Relaxed surfaces of NiSn (P63/mmc)

Miller indices refer to the conventional cell with roughly a = 3.9 Å, c = 5.1 Å. A slab's termination, or an adsorbate's site, needn't be the most stable one. Unless it was free, the lattice is the bulk crystal's, which may come from another functional.

A (0001) slab (8 Ni and 8 Sn atoms), relaxed in RPBE:
16
Lattice="4.03 0 0 0 6.9801 0 0 0 24.5463" pbc="T T F"
Ni 0 0.058 7.353
Sn 2.015 5.737 8.305
Sn 0 2.382 8.458
Ni 2.015 3.54 9.688
Ni 0 6.933 9.714
Sn 2.015 1.178 10.944
Sn 0 4.641 11.044
Ni 0 0.031 12.252
Ni 2.015 3.459 12.294
Sn 2.015 5.829 13.502
Sn 0 2.312 13.602
Ni 2.015 3.537 14.832
Ni 0 6.93 14.858
Sn 2.015 1.108 16.088
Sn 0 4.733 16.241
Ni 2.015 3.432 17.194

A (0001) slab with H added as an adsorbate (1 H, 16 Ni and 16 Sn atoms), relaxed in RPBE with the first 22 atoms held:
33
Lattice="4.03 6.9801 0 -4.03 6.9801 0 0 0 24.5463" pbc="T T F"
Ni 0 0.058 6.103
Ni 0 7.038 6.103
Sn -2.015 5.737 7.055
Sn 2.015 5.737 7.055
Sn 0 2.382 7.208
Sn 0 9.362 7.208
Ni -2.015 3.54 8.438
Ni 2.015 3.54 8.438
Ni 0 6.933 8.464
Ni 0 13.913 8.464
Sn -2.015 8.158 9.694
Sn 2.015 8.158 9.694
Sn 0 4.641 9.794
Sn 0 11.621 9.794
Ni 0 0.031 11.002
Ni 0 7.011 11.002
Ni -2.015 10.44 11.044
Ni 2.015 10.44 11.044
Sn -2.015 5.829 12.252
Sn 2.015 5.829 12.252
Sn 0 2.312 12.352
Sn 0 9.292 12.352
Ni -2.026 3.516 13.621
Ni 2.026 3.516 13.621
Ni 0 7.054 13.581
Ni 0 13.803 13.634
Sn 0 4.869 14.719
Sn -2.074 8.091 14.794
Sn 2.074 8.091 14.794
Sn 0 11.475 15.006
Ni -1.248 3.175 16.045
Ni 1.248 3.175 16.045
H 0 2.988 17.116

A (0001) slab with H added as an adsorbate (1 H, 16 Ni and 16 Sn atoms), relaxed in RPBE with the first 22 atoms held:
33
Lattice="4.03 6.9801 0 -4.03 6.9801 0 0 0 24.5463" pbc="T T F"
Ni 0 0.058 6.103
Ni 0 7.038 6.103
Sn -2.015 5.737 7.055
Sn 2.015 5.737 7.055
Sn 0 2.382 7.208
Sn 0 9.362 7.208
Ni -2.015 3.54 8.438
Ni 2.015 3.54 8.438
Ni 0 6.933 8.464
Ni 0 13.913 8.464
Sn -2.015 8.158 9.694
Sn 2.015 8.158 9.694
Sn 0 4.641 9.794
Sn 0 11.621 9.794
Ni 0 0.031 11.002
Ni 0 7.011 11.002
Ni -2.015 10.44 11.044
Ni 2.015 10.44 11.044
Sn -2.015 5.829 12.252
Sn 2.015 5.829 12.252
Sn 0 2.312 12.352
Sn 0 9.292 12.352
Ni 2.016 3.539 13.536
Ni -2.015 3.536 13.582
Ni -0.005 6.929 13.626
Ni 0.005 13.908 13.626
Sn -2.016 8.142 14.839
Sn 2.015 8.084 14.825
Sn 0.053 4.675 14.959
Sn -0.056 11.655 14.961
Ni 2.013 10.407 15.931
Ni -2.02 10.377 16.033
H -2.039 10.195 17.533

A (0001) slab with H added as an adsorbate (1 H, 16 Ni and 16 Sn atoms), relaxed in RPBE with the first 22 atoms held:
33
Lattice="4.03 6.9801 0 -4.03 6.9801 0 0 0 24.5463" pbc="T T F"
Ni 0 0.058 6.103
Ni 0 7.038 6.103
Sn -2.015 5.737 7.055
Sn 2.015 5.737 7.055
Sn 0 2.382 7.208
Sn 0 9.362 7.208
Ni -2.015 3.54 8.438
Ni 2.015 3.54 8.438
Ni 0 6.933 8.464
Ni 0 13.913 8.464
Sn -2.015 8.158 9.694
Sn 2.015 8.158 9.694
Sn 0 4.641 9.794
Sn 0 11.621 9.794
Ni 0 0.031 11.002
Ni 0 7.011 11.002
Ni -2.015 10.44 11.044
Ni 2.015 10.44 11.044
Sn -2.015 5.829 12.252
Sn 2.015 5.829 12.252
Sn 0 2.312 12.352
Sn 0 9.292 12.352
Ni -2.003 3.497 13.551
Ni 0.013 6.955 13.589
Ni 2.01 3.512 13.678
Ni 4.009 6.961 13.665
Sn 0.009 4.777 14.821
Sn -1.883 8.046 14.799
Sn 1.906 8.057 14.826
Sn 0.045 11.606 14.835
Ni 0.053 2.288 15.161
Ni -1.943 3.436 15.979
H -0.618 2.676 16.631

A (0001) slab (16 Ni and 16 Sn atoms), relaxed in RPBE with the first 22 atoms held:
32
Lattice="4.03 6.9801 0 -4.03 6.9801 0 0 0 24.5463" pbc="T T F"
Ni 0 0.058 6.103
Ni 0 7.038 6.103
Sn -2.015 5.737 7.055
Sn 2.015 5.737 7.055
Sn 0 2.382 7.208
Sn 0 9.362 7.208
Ni -2.015 3.54 8.438
Ni 2.015 3.54 8.438
Ni 0 6.933 8.464
Ni 0 13.913 8.464
Sn -2.015 8.158 9.694
Sn 2.015 8.158 9.694
Sn 0 4.641 9.794
Sn 0 11.621 9.794
Ni 0 0.031 11.002
Ni 0 7.011 11.002
Ni -2.015 10.44 11.044
Ni 2.015 10.44 11.044
Sn -2.015 5.829 12.252
Sn 2.015 5.829 12.252
Sn 0 2.312 12.352
Sn 0 9.292 12.352
Ni -2.015 3.541 13.58
Ni 2.015 3.541 13.58
Ni 0 6.931 13.603
Ni 0 13.905 13.605
Sn -2.017 8.085 14.819
Sn 2.017 8.085 14.819
Sn 0 4.741 14.985
Sn 0 11.712 14.989
Ni -2.02 10.402 15.939
Ni 2.02 10.402 15.939

A (0001) slab with CO added as an adsorbate (1 C, 16 Ni, 1 O and 16 Sn atoms), relaxed in RPBE with the first 22 atoms held:
34
Lattice="4.03 6.9801 0 -4.03 6.9801 0 0 0 24.5463" pbc="T T F"
Ni 0 0.058 6.103
Ni 0 7.038 6.103
Sn -2.015 5.737 7.055
Sn 2.015 5.737 7.055
Sn 0 2.382 7.208
Sn 0 9.362 7.208
Ni -2.015 3.54 8.438
Ni 2.015 3.54 8.438
Ni 0 6.933 8.464
Ni 0 13.913 8.464
Sn -2.015 8.158 9.694
Sn 2.015 8.158 9.694
Sn 0 4.641 9.794
Sn 0 11.621 9.794
Ni 0 0.031 11.002
Ni 0 7.011 11.002
Ni -2.015 10.44 11.044
Ni 2.015 10.44 11.044
Sn -2.015 5.829 12.252
Sn 2.015 5.829 12.252
Sn 0 2.312 12.352
Sn 0 9.292 12.352
Ni -2.015 3.539 13.568
Ni 2.015 3.533 13.584
Ni -0.004 6.932 13.602
Ni 0.004 13.912 13.602
Sn -2.015 8.108 14.807
Sn 2.015 8.088 14.805
Sn 0.028 4.712 14.944
Sn -0.028 11.692 14.944
Ni 2.015 10.417 15.912
Ni -2.014 10.387 16.019
C -2.013 10.316 17.782
O -2.013 10.269 18.942

A (0001) slab with CO added as an adsorbate (1 C, 16 Ni, 1 O and 16 Sn atoms), relaxed in RPBE with the first 22 atoms held:
34
Lattice="4.03 6.9801 0 -4.03 6.9801 0 0 0 24.5463" pbc="T T F"
Ni 0 0.058 6.103
Ni 0 7.038 6.103
Sn -2.015 5.737 7.055
Sn 2.015 5.737 7.055
Sn 0 2.382 7.208
Sn 0 9.362 7.208
Ni -2.015 3.54 8.438
Ni 2.015 3.54 8.438
Ni 0 6.933 8.464
Ni 0 13.913 8.464
Sn -2.015 8.158 9.694
Sn 2.015 8.158 9.694
Sn 0 4.641 9.794
Sn 0 11.621 9.794
Ni 0 0.031 11.002
Ni 0 7.011 11.002
Ni -2.015 10.44 11.044
Ni 2.015 10.44 11.044
Sn -2.015 5.829 12.252
Sn 2.015 5.829 12.252
Sn 0 2.312 12.352
Sn 0 9.292 12.352
Ni 0.008 6.998 13.578
Ni -1.973 10.516 13.593
Ni 1.968 10.51 13.597
Ni -0.005 13.828 13.64
Sn 0 4.755 14.731
Sn -2.034 8.095 14.775
Sn 2.049 8.092 14.815
Sn 0.011 11.552 15.109
Ni -1.687 3.361 16.04
Ni 1.809 3.382 15.995
C -0.485 3.204 17.306
O 0.545 3.085 17.89

A (0001) slab with CO added as an adsorbate (1 C, 16 Ni, 1 O and 16 Sn atoms), relaxed in RPBE with the first 22 atoms held:
34
Lattice="4.03 6.9801 0 -4.03 6.9801 0 0 0 24.5463" pbc="T T F"
Ni 0 0.058 6.103
Ni 0 7.038 6.103
Sn -2.015 5.737 7.055
Sn 2.015 5.737 7.055
Sn 0 2.382 7.208
Sn 0 9.362 7.208
Ni -2.015 3.54 8.438
Ni 2.015 3.54 8.438
Ni 0 6.933 8.464
Ni 0 13.913 8.464
Sn -2.015 8.158 9.694
Sn 2.015 8.158 9.694
Sn 0 4.641 9.794
Sn 0 11.621 9.794
Ni 0 0.031 11.002
Ni 0 7.011 11.002
Ni -2.015 10.44 11.044
Ni 2.015 10.44 11.044
Sn -2.015 5.829 12.252
Sn 2.015 5.829 12.252
Sn 0 2.312 12.352
Sn 0 9.292 12.352
Ni 1.995 3.49 13.553
Ni -0.002 6.959 13.573
Ni -2.008 3.487 13.687
Ni 0.002 13.951 13.676
Sn -0.009 4.766 14.747
Sn 1.864 8.036 14.823
Sn -1.913 8.06 14.752
Sn -0.05 11.596 14.839
Ni -0.085 2.271 15.339
Ni 1.9 3.405 16.029
C 0.505 2.593 17.095
O 0.327 2.481 18.256
